Relaxed structures from a DFT study of a 5-layer stack of BN in Ab Bc Ca Ac Cb stacking; sites lettered from the bottom, anions in capitals

They can include metastable forms, forms that only their symmetry keeps from distorting, and reference structures, such as a clean host or a free molecule. Many lattices were held, and may come from another functional.

A free-standing sheet (5 B and 5 N atoms), relaxed in r2SCAN+rVV10:
10
Lattice="2.1632 -1.2489 0 2.1632 1.2489 0 0 0 27" pbc="T T F"
N 0 0 6.955
B 1.442 0 6.956
N 1.442 0 10.232
B 2.884 0 10.233
B 0 0 13.498
N 2.884 0 13.497
N 0 0 16.77
B 2.884 0 16.77
B 1.442 0 20.044
N 2.884 0 20.045

A free-standing sheet (5 B and 5 N atoms), relaxed in rev-vdW-DF2:
10
Lattice="2.1726 -1.2544 0 2.1726 1.2544 0 0 0 27" pbc="T T F"
N 0 0 6.96
B 1.448 0 6.961
N 1.448 0 10.233
B 2.897 0 10.234
B 0 0 13.496
N 2.897 0 13.495
N 0 0 16.771
B 2.897 0 16.771
B 1.448 0 20.04
N 2.897 0 20.04

A free-standing sheet (5 B and 5 N atoms), relaxed in optB86b-vdW:
10
Lattice="2.1739 -1.2551 0 2.1739 1.2551 0 0 0 27" pbc="T T F"
N 0 0 6.986
B 1.449 0 6.987
N 1.449 0 10.244
B 2.899 0 10.245
B 0 0 13.496
N 2.899 0 13.495
N 0 0 16.759
B 2.899 0 16.759
B 1.449 0 20.014
N 2.899 0 20.014

A free-standing sheet (5 B and 5 N atoms), relaxed in LDA:
10
Lattice="2.156 -1.2447 0 2.156 1.2447 0 0 0 27" pbc="T T F"
N 0 0 7.031
B 1.437 0 7.033
N 1.437 0 10.259
B 2.875 0 10.26
B 0 0 13.493
N 2.875 0 13.492
N 0 0 16.747
B 2.875 0 16.747
B 1.437 0 19.969
N 2.875 0 19.97
